Relaxed structures from a DFT study of these cases:
- tetrakis(dimethylamido)molybdenum adsorbed on a full inhibitor layer of acetylacetone (enol) (bound by Hacac → C5H7O2* + ½ H2; 2.7 per nm²) on bare W(110)
- the reaction Mo(NMe2)4 → C8H23MoN4* + H* (by C-H scission; Mo(NMe2)4 = tetrakis(dimethylamido)molybdenum) at a full inhibitor layer of acetylacetone (enol) (bound by Hacac → C5H7O2* + ½ H2; 2.7 per nm²) on bare W(110)
- the reaction [C5H7O2]* + Mo(NMe2)4 → NMe2* + [C5H7O2]Mo(NMe2)3* (Mo(NMe2)4 = tetrakis(dimethylamido)molybdenum) at a full inhibitor layer of acetylacetone (enol) (bound by Hacac → C5H7O2* + ½ H2; 2.7 per nm²) on bare W(110)
- the reaction Mo(NMe2)4 → Mo(NMe2)3* + NMe2* (Mo(NMe2)4 = tetrakis(dimethylamido)molybdenum) at a full inhibitor layer of acetylacetone (enol) (bound by Hacac → C5H7O2* + ½ H2; 2.7 per nm²) on bare W(110)
- tetrakis(dimethylamido)molybdenum adsorbed on a full inhibitor layer of acetylacetone (enol) (bound by Hacac → C5H7O2* + ½ H2; 2.7 per nm²), less one molecule per cell, on bare W(110)
- the reaction Mo(NMe2)4 → C8H23MoN4* + H* (by C-H scission; Mo(NMe2)4 = tetrakis(dimethylamido)molybdenum) at a full inhibitor layer of acetylacetone (enol) (bound by Hacac → C5H7O2* + ½ H2; 2.7 per nm²), less one molecule per cell, on bare W(110)
- the reaction Mo(NMe2)4 → Mo(NMe2)3* + NMe2* (Mo(NMe2)4 = tetrakis(dimethylamido)molybdenum) at a full inhibitor layer of acetylacetone (enol) (bound by Hacac → C5H7O2* + ½ H2; 2.7 per nm²), less one molecule per cell, on bare W(110)
- the reaction [C5H7O2]* + Mo(NMe2)4 → NMe2* + [C5H7O2]Mo(NMe2)3* (Mo(NMe2)4 = tetrakis(dimethylamido)molybdenum) at a full inhibitor layer of acetylacetone (enol) (bound by Hacac → C5H7O2* + ½ H2; 2.7 per nm²), less one molecule per cell, on bare W(110)

They can include metastable forms and reference structures, such as a clean host or a free molecule. Learned potentials proposed many of the starting structures, and made any amorphous part.

A slab (C28H52MoN4O8W84), relaxed in r2SCAN+rVV10 with the first 42 atoms held:
177
Lattice="12.9382 0 0 -5.9863 11.47 0 0 0 30" pbc="T T F"
W 3.862 0.273 6
W 11.586 0.819 6
W 6.373 1.365 6
W 1.159 1.912 6
W 8.883 2.458 6
W 3.669 3.004 6
W -1.545 3.55 6
W 6.179 4.096 6
W 0.965 4.643 6
W 8.69 5.189 6
W 3.476 5.735 6
W -1.738 6.281 6
W 5.986 6.827 6
W 0.772 7.374 6
W 8.497 7.92 6
W 3.283 8.466 6
W -1.931 9.012 6
W 5.793 9.558 6
W 0.579 10.104 6
W -4.635 10.651 6
W 3.09 11.197 6
W 0 0 8.235
W 7.724 0.546 8.235
W 2.51 1.092 8.235
W 10.235 1.639 8.235
W 5.021 2.185 8.235
W -0.193 2.731 8.235
W 7.531 3.277 8.235
W 2.317 3.823 8.235
W 10.042 4.37 8.235
W 4.828 4.916 8.235
W -0.386 5.462 8.235
W 7.338 6.008 8.235
W 2.124 6.554 8.235
W -3.09 7.101 8.235
W 4.635 7.647 8.235
W -0.579 8.193 8.235
W 7.145 8.739 8.235
W 1.931 9.285 8.235
W -3.283 9.832 8.235
W 4.441 10.378 8.235
W -0.772 10.924 8.235
W 8.667 5.19 10.444
W 0.753 7.373 10.432
W -1.92 8.997 10.449
W 5.781 9.564 10.437
W 3.84 0.276 10.467
W 11.599 0.828 10.452
W 6.366 1.347 10.517
W 1.154 1.892 10.503
W 8.861 2.457 10.464
W 3.655 3.007 10.471
W -1.541 3.531 10.495
W 6.162 4.064 10.494
W 0.946 4.642 10.465
W 3.476 5.715 10.51
W -1.751 6.258 10.46
W 5.98 6.82 10.467
W 8.516 7.922 10.487
W 3.267 8.443 10.459
W 0.598 10.116 10.484
W -4.637 10.632 10.518
W 3.102 11.188 10.451
W 4.44 10.301 12.529
W 2.518 1.03 12.624
W 7.56 3.254 12.635
W -0.386 5.464 12.627
W 7.354 5.962 12.596
W 2.065 6.569 12.646
W -0.571 8.144 12.563
W 7.053 8.7 12.641
W 7.866 0.513 12.707
W 10.21 1.602 12.659
W -0.134 2.775 12.727
W 2.268 3.783 12.714
W 9.986 4.362 12.667
W 4.912 4.954 12.718
W -3.092 7.091 12.668
W 4.669 7.62 12.675
W 1.892 9.279 12.674
W -3.164 9.783 12.734
W -0.812 10.884 12.653
W 4.98 2.103 12.81
W 6.904 11.386 12.827
O 11.989 1.494 14.147
O 4.132 3.727 14.166
O 7.511 1.902 14.253
O -0.596 4.197 14.299
O 4.532 6.394 14.349
O -3.545 8.398 14.323
O 1.507 10.648 14.323
O -3.627 11.158 14.279
C 2.36 5.307 14.622
C 3.146 6.554 14.629
C 8.006 8.405 14.631
C 5.516 0.566 14.745
C 10.691 1.648 14.734
C 6.157 1.893 14.694
C 10.239 3.028 14.74
C -1.971 4.29 14.678
C 0.123 10.701 14.651
C 2.848 3.926 14.766
C 7.411 9.708 14.828
C -4.967 11.059 14.765
H 7.776 6.291 15.041
H 9.281 3.115 15.246
H 1.419 5.405 15.16
H 4.6 0.556 15.333
H -0.013 8.678 15.363
H 6.487 9.664 15.398
C 7.557 7.27 15.508
H 4.634 11.146 15.544
H -1.71 6.227 15.551
H 3.394 8.459 15.595
H 6.309 3.783 15.698
H 6.48 7.323 15.663
C -0.273 9.691 15.692
C 10.328 0.694 15.823
H 0.835 1.493 15.75
C -2.134 5.254 15.82
C 2.947 7.481 15.799
H 9.243 0.698 15.941
C 6.078 2.74 15.935
H -1.349 9.725 15.854
C 0.836 0.434 15.994
H 2.938 2.191 16.018
H 1.884 7.627 15.991
C 2.666 3.245 16.078
H 9.749 5.4 16.052
H 5.098 2.7 16.399
H 1.62 3.318 16.375
H 12.83 0.198 16.481
H 8.065 7.267 16.481
H 0.243 9.889 16.643
H 1.647 0.232 16.703
H 6.818 2.372 16.657
H -1.625 4.881 16.72
H 3.411 7.058 16.699
H -3.138 8.731 16.722
H 10.791 0.954 16.784
H 3.272 3.73 16.855
H 5.785 5.683 17.053
H 8.091 4.665 17.448
H -4.537 9.42 17.555
C -3.501 9.102 17.688
H -1.627 7.249 17.967
H -2.905 9.99 17.951
C 5.762 5.856 18.138
H 5.139 6.73 18.332
C 7.945 4.9 18.511
H 5.274 4.982 18.597
H 5.459 8.821 18.602
H 6.132 10.459 18.552
N 7.081 6.056 18.686
N -3.397 8.098 18.738
H 8.939 5.089 18.939
C -2.032 7.652 18.907
H 7.535 4.007 19.004
H -1.377 8.481 19.216
C 5.874 9.62 19.217
H -1.973 6.869 19.663
Mo 7.954 7.475 19.671
N 7.035 9.15 19.941
H 5.09 9.976 19.901
H -4.968 11.041 20.096
C -5.29 10.204 20.732
H -4.417 9.821 21.263
N 8.119 6.789 21.479
H 6.944 10.601 21.476
H -2.761 6.446 21.584
H 6.035 6.976 21.677
C 9.264 6.19 22.12
H 9.183 5.093 22.165
C 6.881 6.511 22.189
H 6.684 5.432 22.259
H 9.369 6.549 23.154
H 6.917 6.914 23.21

A slab (C28H52MoN4O8W84), relaxed in r2SCAN+rVV10 with the first 42 atoms held:
177
Lattice="12.9382 0 0 -5.9863 11.47 0 0 0 30" pbc="T T F"
W 3.862 0.273 6
W 11.586 0.819 6
W 6.373 1.365 6
W 1.159 1.912 6
W 8.883 2.458 6
W 3.669 3.004 6
W -1.545 3.55 6
W 6.179 4.096 6
W 0.965 4.643 6
W 8.69 5.189 6
W 3.476 5.735 6
W -1.738 6.281 6
W 5.986 6.827 6
W 0.772 7.374 6
W 8.497 7.92 6
W 3.283 8.466 6
W -1.931 9.012 6
W 5.793 9.558 6
W 0.579 10.104 6
W -4.635 10.651 6
W 3.09 11.197 6
W 0 0 8.235
W 7.724 0.546 8.235
W 2.51 1.092 8.235
W 10.235 1.639 8.235
W 5.021 2.185 8.235
W -0.193 2.731 8.235
W 7.531 3.277 8.235
W 2.317 3.823 8.235
W 10.042 4.37 8.235
W 4.828 4.916 8.235
W -0.386 5.462 8.235
W 7.338 6.008 8.235
W 2.124 6.554 8.235
W -3.09 7.101 8.235
W 4.635 7.647 8.235
W -0.579 8.193 8.235
W 7.145 8.739 8.235
W 1.931 9.285 8.235
W -3.283 9.832 8.235
W 4.441 10.378 8.235
W -0.772 10.924 8.235
W 11.599 0.828 10.449
W 8.668 5.191 10.443
W 0.753 7.373 10.433
W 5.78 9.563 10.437
W 3.842 0.278 10.465
W 6.368 1.347 10.515
W 1.153 1.894 10.501
W 8.861 2.457 10.464
W 3.655 3.008 10.472
W -1.541 3.532 10.496
W 6.162 4.064 10.492
W 0.945 4.643 10.465
W 3.475 5.714 10.511
W -1.753 6.259 10.465
W 5.98 6.821 10.465
W 8.517 7.925 10.491
W 3.267 8.442 10.459
W -1.92 8.998 10.45
W 0.599 10.115 10.483
W -4.636 10.633 10.517
W 3.102 11.187 10.45
W 4.438 10.297 12.53
W 2.526 1.032 12.623
W 7.559 3.256 12.635
W -0.387 5.466 12.629
W 7.356 5.966 12.586
W 2.066 6.568 12.646
W -0.572 8.145 12.563
W -0.807 10.887 12.648
W 7.863 0.511 12.706
W 10.208 1.597 12.652
W -0.135 2.776 12.726
W 2.266 3.781 12.717
W 9.981 4.364 12.672
W 4.916 4.953 12.718
W -3.098 7.096 12.682
W 4.673 7.619 12.676
W 7.052 8.7 12.653
W 1.893 9.278 12.675
W -3.161 9.79 12.728
W 4.986 2.106 12.809
W 6.912 11.39 12.816
O 11.992 1.486 14.142
O 4.137 3.727 14.164
O 7.513 1.9 14.251
O -0.611 4.193 14.296
O 4.538 6.389 14.345
O -3.54 8.436 14.329
O 1.496 10.645 14.323
O -3.577 11.183 14.286
C 2.362 5.307 14.614
C 3.154 6.553 14.628
C 8.01 8.454 14.636
C 5.513 0.57 14.745
C 10.691 1.631 14.724
C 6.16 1.894 14.695
C 10.231 3.007 14.73
C -1.985 4.273 14.679
C 0.112 10.702 14.653
C -4.927 11.117 14.738
C 2.853 3.926 14.768
C 7.415 9.778 14.777
H 9.272 3.088 15.235
H 1.424 5.407 15.156
H 4.593 0.565 15.327
H 7.908 6.402 15.263
H 6.493 9.749 15.35
H -0.019 8.68 15.367
H 4.645 11.128 15.538
H -1.791 6.213 15.571
C 7.609 7.396 15.625
H 3.398 8.454 15.601
H 0.866 1.548 15.725
H 6.312 3.787 15.704
C -0.289 9.691 15.693
C 10.333 0.676 15.813
C -2.156 5.216 15.836
H 6.526 7.383 15.76
C 2.964 7.47 15.806
H -1.37 9.715 15.847
H 9.248 0.673 15.931
C 6.088 2.742 15.937
C 0.867 0.489 15.967
H 1.903 7.604 16.02
H 2.964 2.214 16.052
C 2.69 3.269 16.095
H 9.728 5.298 16.105
H 5.113 2.694 16.41
H 1.648 3.345 16.406
H -0.076 0.25 16.455
H 8.093 7.564 16.598
H 0.218 9.894 16.647
H 1.679 0.285 16.675
H 6.835 2.372 16.651
H -1.601 4.856 16.714
H 3.452 7.045 16.695
H 10.793 0.942 16.773
H 3.306 3.771 16.852
H -3.558 9.512 17.34
H 6.504 9.228 17.526
H -2.632 7.237 17.617
H 7.535 5.714 17.687
H 4.764 8.937 17.725
H 5.864 5.158 17.901
C 5.647 9.413 18.174
H 5.46 10.495 18.194
C 6.858 5.204 18.372
C -3.706 9.507 18.43
H 7.209 4.17 18.493
C -2.912 7.254 18.678
H -4.52 10.193 18.667
N -4.026 8.165 18.891
H -2.782 9.886 18.89
H -3.187 6.24 18.975
H -2.023 7.56 19.247
N 5.916 8.919 19.514
N 6.825 5.886 19.655
Mo 7.366 7.721 19.959
H 3.87 8.66 20.016
H 4.935 5.09 20.207
C 4.783 9.139 20.399
H 4.571 10.213 20.5
C 5.958 5.195 20.597
H 6.335 4.185 20.804
H 4.995 8.739 21.392
H 5.913 5.742 21.541
N 7.784 7.948 21.839
H 7.293 9.987 21.877
H 8.488 5.989 22.089
C 7.817 9.249 22.487
C 8.499 6.947 22.612
H -4.093 9.601 22.65
H -3.393 7.234 22.789
H 7.326 9.207 23.469
H 8.029 6.805 23.595

A slab (C28H52MoN4O8W84), relaxed in r2SCAN+rVV10 with the first 42 atoms held:
177
Lattice="12.9382 0 0 -5.9863 11.47 0 0 0 30" pbc="T T F"
W 3.862 0.273 6
W 11.586 0.819 6
W 6.373 1.365 6
W 1.159 1.912 6
W 8.883 2.458 6
W 3.669 3.004 6
W -1.545 3.55 6
W 6.179 4.096 6
W 0.965 4.643 6
W 8.69 5.189 6
W 3.476 5.735 6
W -1.738 6.281 6
W 5.986 6.827 6
W 0.772 7.374 6
W 8.497 7.92 6
W 3.283 8.466 6
W -1.931 9.012 6
W 5.793 9.558 6
W 0.579 10.104 6
W -4.635 10.651 6
W 3.09 11.197 6
W 0 0 8.235
W 7.724 0.546 8.235
W 2.51 1.092 8.235
W 10.235 1.639 8.235
W 5.021 2.185 8.235
W -0.193 2.731 8.235
W 7.531 3.277 8.235
W 2.317 3.823 8.235
W 10.042 4.37 8.235
W 4.828 4.916 8.235
W -0.386 5.462 8.235
W 7.338 6.008 8.235
W 2.124 6.554 8.235
W -3.09 7.101 8.235
W 4.635 7.647 8.235
W -0.579 8.193 8.235
W 7.145 8.739 8.235
W 1.931 9.285 8.235
W -3.283 9.832 8.235
W 4.441 10.378 8.235
W -0.772 10.924 8.235
W 11.599 0.829 10.45
W 8.667 5.191 10.442
W 0.752 7.375 10.438
W 5.782 9.561 10.44
W 3.841 0.277 10.465
W 6.368 1.346 10.515
W 1.153 1.896 10.503
W 8.859 2.455 10.464
W 3.653 3.008 10.473
W -1.541 3.534 10.497
W 6.16 4.061 10.49
W 0.946 4.642 10.458
W 3.472 5.715 10.507
W -1.755 6.26 10.47
W 5.98 6.82 10.464
W 8.517 7.925 10.488
W 3.268 8.445 10.456
W -1.92 8.999 10.452
W 0.599 10.114 10.48
W -4.637 10.633 10.52
W 3.103 11.186 10.451
W 4.44 10.296 12.53
W 2.527 1.036 12.622
W 7.554 3.248 12.638
W -0.38 5.439 12.648
W 7.352 5.953 12.583
W 2.084 6.57 12.639
W -0.562 8.161 12.572
W 7.862 0.506 12.708
W 10.21 1.591 12.654
W -0.142 2.792 12.737
W 2.258 3.793 12.719
W 9.973 4.345 12.665
W 4.911 4.951 12.708
W -3.137 7.091 12.687
W 4.673 7.618 12.68
W 7.062 8.696 12.651
W 1.892 9.273 12.673
W -3.166 9.793 12.736
W -0.81 10.881 12.653
W 4.987 2.104 12.804
W 6.907 11.384 12.821
H -1.334 6.868 13.694
O 11.99 1.487 14.14
O 4.13 3.729 14.154
O 7.514 1.898 14.257
O -0.602 4.189 14.347
O -3.559 8.432 14.336
O 1.494 10.646 14.327
O -3.596 11.18 14.286
O 4.572 6.386 14.352
C 2.385 5.332 14.622
C 3.193 6.567 14.626
C 7.993 8.457 14.649
C 5.508 0.574 14.738
C 10.688 1.628 14.723
C 6.159 1.899 14.693
C 10.221 3.003 14.708
C -1.991 4.272 14.673
C 0.111 10.704 14.659
C -4.944 11.112 14.747
C 2.857 3.945 14.766
C 7.401 9.775 14.789
H 9.259 3.082 15.209
H 1.45 5.443 15.169
H 4.589 0.569 15.321
H 7.855 6.398 15.251
H -0.004 8.694 15.41
H 6.482 9.745 15.366
H -1.822 6.193 15.622
C 7.574 7.394 15.624
H 3.489 8.469 15.578
H 4.64 11.132 15.553
H 6.285 3.796 15.703
C -0.284 9.708 15.717
C 10.336 0.683 15.822
H 0.869 1.531 15.765
C -2.219 5.197 15.833
H 6.492 7.4 15.758
C 3.009 7.507 15.787
H 9.251 0.687 15.946
C 6.079 2.746 15.936
H -1.364 9.726 15.869
C 0.859 0.468 15.989
H 2.965 2.215 16.018
H 9.652 5.294 16.03
H 1.951 7.692 15.968
C 2.683 3.266 16.078
H 5.105 2.682 16.411
H 1.636 3.327 16.369
H -0.087 0.23 16.469
H 6.834 2.39 16.649
H 8.066 7.542 16.595
H 1.668 0.241 16.695
H -1.736 4.814 16.742
H 3.455 7.079 16.696
H 0.218 9.932 16.669
H 10.803 0.952 16.779
H 3.28 3.759 16.857
H 0.141 6.383 16.993
H -2.601 7.546 17.3
H 7.918 5.027 17.353
H 9.384 3.094 17.646
H 0.141 3.987 17.755
C 0.147 6.675 18.053
H -0.365 7.632 18.149
H -3.276 9.086 18.122
C -2.89 8.074 18.198
H 1.196 6.807 18.346
C 7.996 5.241 18.428
H 7.934 6.318 18.57
C 9.356 3.296 18.727
C 0.203 4.389 18.777
H 7.126 4.77 18.907
N -0.476 5.67 18.891
H 1.267 4.486 19.034
N 9.221 4.718 19
H 8.514 2.729 19.149
H 10.277 2.901 19.168
N -2.78 7.484 19.369
H -0.239 3.657 19.462
Mo -2.191 5.623 19.806
H -4.279 8.518 20.435
C -3.211 8.301 20.516
H -2.659 9.244 20.53
H -3.027 7.765 21.446
N -1.962 5.128 21.688
H 0.051 5.7 21.764
H 8.999 4.484 21.923
C -0.756 5.413 22.438
C 9.877 4.708 22.53
H -0.434 4.532 23.009
H 10.143 3.808 23.101
H -0.911 6.232 23.157
H 9.603 5.488 23.258

A slab (C28H52MoN4O8W84), relaxed in r2SCAN+rVV10 with the first 42 atoms held:
177
Lattice="12.9382 0 0 -5.9863 11.47 0 0 0 30" pbc="T T F"
W 3.862 0.273 6
W 11.586 0.819 6
W 6.373 1.365 6
W 1.159 1.912 6
W 8.883 2.458 6
W 3.669 3.004 6
W -1.545 3.55 6
W 6.179 4.096 6
W 0.965 4.643 6
W 8.69 5.189 6
W 3.476 5.735 6
W -1.738 6.281 6
W 5.986 6.827 6
W 0.772 7.374 6
W 8.497 7.92 6
W 3.283 8.466 6
W -1.931 9.012 6
W 5.793 9.558 6
W 0.579 10.104 6
W -4.635 10.651 6
W 3.09 11.197 6
W 0 0 8.235
W 7.724 0.546 8.235
W 2.51 1.092 8.235
W 10.235 1.639 8.235
W 5.021 2.185 8.235
W -0.193 2.731 8.235
W 7.531 3.277 8.235
W 2.317 3.823 8.235
W 10.042 4.37 8.235
W 4.828 4.916 8.235
W -0.386 5.462 8.235
W 7.338 6.008 8.235
W 2.124 6.554 8.235
W -3.09 7.101 8.235
W 4.635 7.647 8.235
W -0.579 8.193 8.235
W 7.145 8.739 8.235
W 1.931 9.285 8.235
W -3.283 9.832 8.235
W 4.441 10.378 8.235
W -0.772 10.924 8.235
W 11.598 0.829 10.45
W 8.668 5.19 10.445
W 0.752 7.375 10.437
W 5.782 9.56 10.44
W 3.841 0.278 10.463
W 6.367 1.347 10.516
W 1.153 1.897 10.501
W 8.859 2.456 10.464
W 3.654 3.009 10.471
W -1.542 3.534 10.499
W 6.159 4.061 10.493
W 0.946 4.642 10.457
W 3.473 5.715 10.508
W -1.755 6.259 10.472
W 5.98 6.82 10.465
W 8.516 7.923 10.489
W 3.269 8.444 10.456
W -1.92 8.999 10.451
W 0.599 10.114 10.479
W -4.637 10.633 10.516
W 3.103 11.187 10.451
W 4.438 10.294 12.529
W 2.527 1.038 12.617
W 7.555 3.248 12.64
W -0.378 5.438 12.646
W 7.351 5.951 12.585
W 2.083 6.572 12.637
W -0.562 8.161 12.571
W -0.812 10.879 12.648
W 7.861 0.505 12.709
W 10.208 1.592 12.656
W -0.142 2.785 12.732
W 2.259 3.793 12.72
W 9.972 4.346 12.677
W 4.907 4.953 12.714
W -3.136 7.092 12.69
W 4.673 7.618 12.683
W 7.063 8.696 12.652
W 1.892 9.272 12.672
W -3.169 9.796 12.732
W 4.984 2.103 12.804
W 6.909 11.38 12.813
H -1.336 6.867 13.693
O 11.978 1.478 14.124
O 4.114 3.733 14.159
O 7.503 1.895 14.256
O -0.597 4.173 14.333
O -3.557 8.444 14.338
O 1.494 10.644 14.326
O -3.598 11.188 14.282
O 4.562 6.395 14.363
C 2.372 5.342 14.621
C 3.181 6.575 14.631
C 7.995 8.467 14.648
C 5.501 0.563 14.732
C 10.683 1.621 14.725
C 6.145 1.89 14.689
C 10.225 3 14.721
C -1.978 4.263 14.689
C 0.11 10.697 14.655
C -4.943 11.123 14.748
C 2.839 3.953 14.772
C 7.405 9.785 14.804
H 9.268 3.083 15.232
H 1.436 5.456 15.165
H 7.859 6.394 15.2
H 4.58 0.555 15.313
H -0.005 8.686 15.402
H 6.482 9.76 15.374
H 4.643 11.121 15.546
C 7.574 7.381 15.597
H 3.437 8.489 15.579
H 0.804 1.576 15.687
H 6.287 3.775 15.704
H -1.717 6.161 15.656
H 6.49 7.381 15.711
C -0.282 9.7 15.711
C 10.337 0.671 15.822
C 2.984 7.515 15.791
H 9.252 0.671 15.948
C 6.062 2.729 15.934
C -2.152 5.181 15.866
H -1.362 9.72 15.867
C 0.854 0.524 15.958
H 2.938 2.238 16.049
H 1.922 7.671 15.981
C 2.669 3.293 16.096
H 9.729 5.323 16.088
H 5.082 2.68 16.396
H 1.626 3.372 16.404
H -0.06 0.26 16.488
H 1.696 0.379 16.641
H 8.051 7.492 16.582
H 6.803 2.358 16.653
H 3.447 7.101 16.697
H 0.226 9.923 16.661
H 10.808 0.935 16.778
H -1.658 4.766 16.757
H 3.285 3.789 16.857
H -3.712 9.526 16.932
H 5.719 5.713 17.068
H -2.335 7.582 17.33
H 7.938 4.606 17.354
H 6.011 8.769 17.492
C -3.826 9.65 18.018
C 5.669 5.764 18.164
H -4.79 10.119 18.211
H -3.03 10.333 18.349
C 7.814 4.715 18.439
H 5.056 6.62 18.442
C -2.462 7.724 18.411
H 5.168 4.847 18.506
C 5.745 9.137 18.473
H 4.956 9.874 18.581
N -3.722 8.383 18.715
H 7.367 3.785 18.817
N 6.983 5.861 18.773
H -1.613 8.323 18.771
H 8.808 4.817 18.888
H -2.409 6.744 18.897
N 6.383 8.676 19.528
Mo 7.87 7.344 19.659
H 5.709 10.276 20.734
C 5.907 9.205 20.817
H 4.986 8.694 21.106
N 8.5 6.835 21.441
H 7.25 5.163 21.605
H -3.084 8.427 21.573
H 6.658 9.039 21.589
C 7.917 5.764 22.223
C -3.52 7.653 22.206
H 8.698 5.108 22.63
H -2.704 7.044 22.617
H 7.338 6.155 23.074
H -4.024 8.144 23.053

A slab (C28H52MoN4O8W84, net moment 1.1 μB), relaxed in r2SCAN+rVV10 with the first 42 atoms held:
177
Lattice="12.9382 0 0 -5.9863 11.47 0 0 0 30" pbc="T T F"
W 3.862 0.273 6
W 11.586 0.819 6
W 6.373 1.365 6
W 1.159 1.912 6
W 8.883 2.458 6
W 3.669 3.004 6
W -1.545 3.55 6
W 6.179 4.096 6
W 0.965 4.643 6
W 8.69 5.189 6
W 3.476 5.735 6
W -1.738 6.281 6
W 5.986 6.827 6
W 0.772 7.374 6
W 8.497 7.92 6
W 3.283 8.466 6
W -1.931 9.012 6
W 5.793 9.558 6
W 0.579 10.104 6
W -4.635 10.651 6
W 3.09 11.197 6
W 0 0 8.235
W 7.724 0.546 8.235
W 2.51 1.092 8.235
W 10.235 1.639 8.235
W 5.021 2.185 8.235
W -0.193 2.731 8.235
W 7.531 3.277 8.235
W 2.317 3.823 8.235
W 10.042 4.37 8.235
W 4.828 4.916 8.235
W -0.386 5.462 8.235
W 7.338 6.008 8.235
W 2.124 6.554 8.235
W -3.09 7.101 8.235
W 4.635 7.647 8.235
W -0.579 8.193 8.235
W 7.145 8.739 8.235
W 1.931 9.285 8.235
W -3.283 9.832 8.235
W 4.441 10.378 8.235
W -0.772 10.924 8.235
W 8.668 5.19 10.446
W 0.752 7.376 10.437
W 5.782 9.559 10.441
W 3.841 0.278 10.463
W 11.598 0.828 10.45
W 6.367 1.346 10.516
W 1.153 1.897 10.501
W 8.859 2.456 10.464
W 3.653 3.009 10.47
W -1.542 3.534 10.499
W 6.159 4.061 10.493
W 0.945 4.642 10.457
W 3.473 5.716 10.507
W -1.755 6.259 10.472
W 5.98 6.82 10.466
W 8.516 7.923 10.489
W 3.269 8.445 10.456
W -1.92 8.998 10.451
W 0.599 10.114 10.48
W -4.637 10.633 10.516
W 3.103 11.187 10.451
W 4.439 10.295 12.53
W 2.525 1.039 12.616
W 7.555 3.249 12.638
W -0.379 5.439 12.646
W 7.352 5.951 12.587
W 2.081 6.572 12.636
W -0.562 8.162 12.571
W -0.814 10.879 12.648
W 7.861 0.506 12.709
W 10.208 1.593 12.657
W -0.142 2.786 12.732
W 2.26 3.795 12.719
W 9.971 4.345 12.678
W 4.906 4.954 12.714
W -3.135 7.092 12.69
W 4.671 7.619 12.683
W 7.062 8.693 12.652
W 1.892 9.272 12.673
W -3.168 9.797 12.732
W 4.98 2.103 12.804
W 6.905 11.378 12.818
H -1.335 6.867 13.694
O 11.977 1.478 14.123
O 4.108 3.732 14.154
O 7.495 1.897 14.253
O -0.601 4.172 14.328
O -3.552 8.444 14.331
O 1.49 10.644 14.322
O -3.61 11.185 14.275
O 4.559 6.394 14.36
C 2.369 5.342 14.623
C 3.179 6.575 14.632
C 5.497 0.56 14.734
C 10.683 1.62 14.727
C 6.138 1.889 14.69
C 10.223 2.998 14.724
C -1.981 4.261 14.692
C 8.003 8.46 14.654
C 0.107 10.696 14.656
C 2.835 3.954 14.772
C 7.409 9.771 14.817
C -4.952 11.112 14.753
H 9.268 3.08 15.235
H 1.433 5.457 15.167
H 7.916 6.385 15.192
H 4.577 0.551 15.315
H -0.008 8.684 15.403
H 6.488 9.739 15.392
H 4.647 11.119 15.548
C 7.598 7.36 15.594
H 3.434 8.492 15.575
H 0.791 1.567 15.69
H 6.263 3.778 15.704
H -1.726 6.16 15.664
H 6.513 7.327 15.698
C -0.282 9.698 15.713
C 10.339 0.668 15.823
C 2.984 7.517 15.791
C 6.053 2.729 15.933
C -2.149 5.174 15.874
H -1.361 9.721 15.875
C 0.848 0.516 15.962
H 9.255 0.667 15.95
H 2.93 2.233 16.041
H 1.922 7.671 15.984
C 2.663 3.288 16.093
H 9.734 5.303 16.113
H 5.076 2.667 16.402
H 1.62 3.367 16.4
H -0.06 0.245 16.499
H 1.695 0.375 16.641
H 6.802 2.368 16.649
H 8.059 7.479 16.586
H 3.452 7.109 16.696
H 0.231 9.921 16.66
H 10.809 0.933 16.779
H -1.639 4.76 16.755
H 3.279 3.78 16.857
H -3.763 9.605 17.009
H 5.566 5.722 17.169
H 7.826 4.698 17.282
H -2.426 7.65 17.312
H 5.888 8.59 17.387
C -3.874 9.703 18.099
C 5.578 5.744 18.269
C 5.661 9.066 18.33
H -4.836 10.169 18.304
C 7.764 4.767 18.377
C -2.523 7.761 18.401
H 4.88 9.819 18.382
H -3.076 10.377 18.444
H 5.131 4.8 18.613
H 4.951 6.568 18.606
H 7.365 3.811 18.744
H 8.778 4.88 18.773
N 6.923 5.874 18.799
H -1.661 8.347 18.751
N -3.771 8.417 18.758
H -2.461 6.77 18.86
N 6.319 8.699 19.413
Mo 7.811 7.364 19.692
H 6.024 10.482 20.506
C 5.924 9.402 20.64
H 4.884 9.173 20.889
N 8.515 6.807 21.45
H 6.559 9.089 21.47
H 7.241 5.152 21.636
H -3.095 8.42 21.617
C -3.563 7.661 22.245
C 7.882 5.781 22.255
H 8.64 5.139 22.726
H -2.766 7.071 22.72
H 7.268 6.208 23.064
H -4.116 8.17 23.05
